Computed properties of FeRh2Ag (P4/mmm)

This crystal was modelled from FePd2Cu (P4/mmm; itself a constructed crystal) by replacing Cu by Ag, then replacing Pd by Rh.

How was it computed?
The geometry is from PBEsol (VASP, 450 eV cutoff) under symmetry constraints. Values from the machine-learned potential SevenNet-0 follow a separate relaxation.

Computing times, on virtual CPUs of a shared Intel Xeon server
Method | k-points | One run
PBEsol (VASP) | 15×15×6 | not given
SevenNet-0 | n/a | under 1 s on 1 CPU
PBEsol+DMFT (w2dynamics) | 22×22×8 | 11 min on 8 CPUs
One run is the wall time to compute the 4-atom cell from scratch, at fixed geometry with those k-points, plus any analysis of its bands, orbitals and charges, which differs between methods. DMFT's k-points and times are for primitive cells, which can have fewer atoms, and one run covers its bands and all the iterations of its loop.

The anisotropy is the energy with the spins across an axis, as a mean over such directions, less that with them along it. Here that axis is the crystal's main axis of symmetry. It is the spin-orbit part alone, with no dipolar or shape energy, for a perfectly ordered crystal at 0 K, from the magnetic force theorem on a finer k-mesh than the one listed (in the first method, 24×24×9). In tests on 17 metals, PBEsol gave the measured sign for 16, but came within a factor of two for only 10. Bulk FeRh2Ag was computed with parallel spins. At its relaxed geometry under PBEsol, the lower of two antiparallel starts ends about 45 meV per magnetic atom lower, so the moment, gap and stability given are not the ground state's.

What does the calculation predict?
Formation energy (eV/atom): PBEsol gives 0.125, SevenNet-0 gives 0.058
Spin moment per atom (μB): PBEsol gives 0.47
Volume per atom (Å³): PBEsol gives 13.59, SevenNet-0 gives 15.09
Magnetocrystalline anisotropy (positive for an easy axis), in meV/atom: PBEsol gives −0.043

It has no band gap in PBEsol, and the states at the Fermi level are mainly Rh d and Fe d. RPA@PBEsol in the program VASP has no result, as its orbitals don't keep the cell's spin state. Dynamical mean-field theory (PBEsol+DMFT in w2dynamics; U = 6.6 eV and J = 0.82 eV on Fe d; U = 4.5 eV and J = 0.67 eV on Rh d) describes the paramagnet at 600 K. Such results depend on U and J. The paramagnet is a bad metal, in which d electrons of Fe scatter too strongly to form quasiparticles, so it has no mass enhancement. It has unscreened d moments of up to 1.9 μB.

What is known of its stability?
At 0 K, PBEsol finds no imaginary vibration at the zone centre. In PBEsol it is unstable against its elements.

Where are the atoms?
The crystal is tetragonal (P4/mmm). Its primitive cell in fractional coordinates:
a, b, c = 2.684, 2.684, 7.547 Å; α, β, γ = 90°, 90°, 90°
Fe 0 0 0
Ag 0 0 0.5
Rh 0.5 0.5 0.2189
Rh 0.5 0.5 0.7811